Relaxed point defects in Ag2HgSiSeS3 (Cm)

Each is one defect in a periodic cell, named by the atoms that it adds and removes. Nearby atoms may have rearranged, and its site needn't be the most stable one. Unless it was free, the lattice is the bulk crystal's, which may come from another functional.

Cr in place of one Si atom (Ag12CrHg6S18Se6Si5, charge -4, atomic moments summing to 3.3 μB), relaxed in r2SCAN:
48
Lattice="8.0007 -3.9468 -5.8013 -8.0823 3.9468 -5.8618 8.0415 7.8936 0.0302" pbc="T T T"
S 1.944 2.193 -10.112
S 5.988 6.247 -10.147
Si 5.863 7.931 -8.887
Si 1.991 3.906 -8.846
Si 9.913 3.931 -8.662
Hg 5.943 3.987 -8.613
Hg 1.872 -0.023 -8.473
Hg -2.219 3.759 -8.059
S 4.128 7.893 -7.654
Se 7.553 -0.055 -7.5
S 4.124 0.007 -7.522
S 0.396 3.837 -7.478
Se -0.342 7.903 -7.538
Se 11.757 4.013 -7.36
S 8.232 3.913 -7.35
Se 3.69 4.053 -7.287
Se 7.557 7.96 -7.338
Se -4.759 3.812 -7.227
Ag 8.014 -2.098 -5.861
Ag 12.161 1.85 -5.938
Ag 0.332 5.8 -5.931
Ag 0.021 10.133 -5.914
Ag 4.147 -1.794 -5.779
Ag 4.14 1.8 -5.762
Ag 7.989 1.841 -5.755
Ag -4.013 6.005 -5.796
Ag 8.09 5.918 -5.735
Ag 4.061 6.427 -5.555
Ag 3.988 9.389 -5.498
S -2.171 3.139 -5.351
Ag -0.072 1.936 -5.34
S 5.985 4.939 -4.752
S -1.817 6.299 -4.651
S 10.133 1.627 -4.342
S 10.042 6.244 -4.278
S 6.043 -2.121 -4.164
S 2.046 1.716 -4.219
S 1.852 9.569 -4.192
S 6.04 1.703 -4.054
S 2.039 6.152 -4.113
Hg 5.914 8.019 -3.892
Cr -2.318 4.405 -3.444
Si 5.994 3.629 -3.161
Hg 9.947 3.908 -3.088
Si 1.759 0.019 -2.967
Hg 1.941 3.914 -2.483
S -0.06 0.023 -1.891
S 4.359 3.86 -1.786

Cr in place of one Si atom (Ag12CrHg6S18Se6Si5, charge -3, atomic moments summing to 1.2 μB), loosely relaxed in r2SCAN:
48
Lattice="8.0007 -3.9468 -5.8013 -8.0823 3.9468 -5.8618 8.0415 7.8936 0.0302" pbc="T T T"
S 6.034 6.641 -10.459
S 1.879 2.233 -10.03
Hg 5.728 3.806 -9.632
Si 5.909 8.106 -8.993
Si 1.85 3.957 -8.778
Hg -2.19 4.108 -8.552
Hg 1.881 7.895 -8.614
Hg 1.935 0.008 -8.311
S 8.117 3.957 -7.764
S 4.243 7.92 -7.659
S 0.164 4.028 -7.46
S 4.236 0.082 -7.449
Se 3.675 3.965 -7.445
Se 7.543 7.905 -7.403
Se 7.369 0.075 -7.278
Se -4.501 4.027 -7.307
Se -0.396 7.959 -7.333
Se 11.605 3.837 -7.185
Ag 8.171 2.285 -5.913
Ag 8.102 5.623 -5.916
Ag 4.078 6.065 -5.889
Ag 4.09 9.693 -5.856
Ag 8.097 -2.027 -5.832
Ag 3.998 -1.808 -5.819
Ag 4.072 1.93 -5.753
Ag 0.171 2.088 -5.843
Ag 0.157 5.918 -5.672
Ag -4.056 6.294 -5.655
Ag 0.278 10.061 -5.713
Ag 12.088 1.535 -5.608
S -2.024 5.079 -4.725
S -1.92 1.721 -4.43
S 6.01 -1.909 -4.25
S 6.125 2.242 -4.292
S 6.081 5.62 -4.324
S 9.985 6.183 -4.268
S 2.049 1.737 -4.235
S 9.993 1.714 -4.23
S 2.14 6.189 -4.245
S 2.158 9.655 -4.197
Cr -2.183 3.58 -3.194
Si 1.897 0.008 -3.032
Si 5.999 3.938 -3.028
Si 1.95 7.904 -3.01
Hg 5.819 7.707 -2.759
Hg 1.76 3.96 -2.499
S 4.284 3.918 -1.801
S 0.217 -0.002 -1.71

Cr in place of one Si atom (Ag12CrHg6S18Se6Si5, charge -1, atomic moments summing to 2.6 μB), relaxed in r2SCAN:
48
Lattice="8.0007 -3.9468 -5.8013 -8.0823 3.9468 -5.8618 8.0415 7.8936 0.0302" pbc="T T T"
S 5.987 6.273 -10.2
S 1.936 2.237 -10.092
Si 5.894 7.944 -8.883
Si 1.865 3.945 -8.825
Hg 5.8 4.092 -8.811
Hg 1.912 -0.011 -8.59
S 4.195 0.012 -7.573
S 8.177 3.948 -7.574
S 4.166 7.904 -7.637
S 0.149 3.961 -7.547
Se -4.434 3.94 -7.351
Se -0.415 7.924 -7.392
Se 7.622 7.894 -7.369
Se 7.6 -0.013 -7.335
Se 11.652 3.925 -7.306
Se 3.61 3.966 -7.332
Ag 8.112 -2.124 -5.816
Ag 4.038 -1.754 -5.839
Ag 12.081 1.736 -5.799
Ag 4.057 1.751 -5.809
Ag 0.04 2.136 -5.789
Ag 8.124 2.104 -5.842
Ag 8.127 5.728 -5.811
Ag 0.038 5.791 -5.795
Ag -4.014 6.151 -5.806
Ag 4.037 6.159 -5.821
Ag 4.061 9.623 -5.789
Ag 0.105 10.089 -5.811
S -2.001 1.978 -4.356
S 6.035 5.569 -4.365
S -2.014 5.921 -4.366
S 6.029 -2.184 -4.31
S 2.037 1.712 -4.278
S 10.05 1.702 -4.258
S 6.056 2.188 -4.302
S 2.026 6.181 -4.285
S 10.061 6.196 -4.262
S 2.013 9.603 -4.274
Cr -2.093 3.952 -3.267
Si 1.911 0.008 -3.004
Si 5.94 3.901 -3.044
Hg 5.844 7.749 -2.976
Si 1.908 7.889 -3.009
Hg 5.881 0 -2.865
Hg 9.886 3.946 -2.92
Hg 1.813 3.955 -2.828
S 0.181 -0.004 -1.77
S 4.213 3.925 -1.798

Cr in place of one Si atom (Ag12CrHg6S18Se6Si5, charge +1, atomic moments summing to 1 μB), relaxed in r2SCAN:
48
Lattice="8.0007 -3.9468 -5.8013 -8.0823 3.9468 -5.8618 8.0415 7.8936 0.0302" pbc="T T T"
S 6.016 6.209 -10.17
S 2.004 2.236 -10.124
Si 5.889 7.91 -8.882
Hg 1.792 -0.012 -8.763
Si 1.869 3.937 -8.831
Hg 5.815 4.029 -8.764
S 4.16 0.013 -7.6
S 0.151 3.946 -7.566
S 8.18 3.917 -7.584
S 4.157 7.876 -7.637
Se -4.424 3.951 -7.361
Se -0.416 7.939 -7.396
Se 7.616 7.88 -7.357
Se 7.661 -0.005 -7.301
Se 3.623 3.92 -7.327
Se 11.658 3.965 -7.31
Ag 8.128 -2.178 -5.752
Ag 3.993 -1.737 -5.829
Ag 4.009 1.744 -5.808
Ag 12.122 1.754 -5.798
Ag -0.001 2.099 -5.812
Ag 8.126 2.183 -5.777
Ag 8.094 5.705 -5.822
Ag 0.017 5.82 -5.838
Ag 4.044 6.139 -5.826
Ag -3.94 6.165 -5.833
Ag 4.097 9.605 -5.829
Ag 0.105 10.103 -5.829
S 6.011 -2.213 -4.32
S 1.983 1.722 -4.298
S 10.078 1.69 -4.263
S -2.03 2.191 -4.311
S 6.027 2.215 -4.312
S 6.03 5.634 -4.338
S -2.005 5.703 -4.317
S 1.997 6.182 -4.313
S 10.027 6.204 -4.256
S 2.046 9.596 -4.307
Si 1.91 0.016 -3.003
Cr -2.076 3.95 -3.04
Si 5.936 3.934 -3.046
Si 1.914 7.889 -3.025
Hg 5.889 -0.004 -2.891
Hg 9.879 3.935 -2.929
Hg 1.876 3.961 -2.92
Hg 5.872 7.809 -2.921
S 0.175 0.043 -1.76
S 4.214 3.948 -1.782
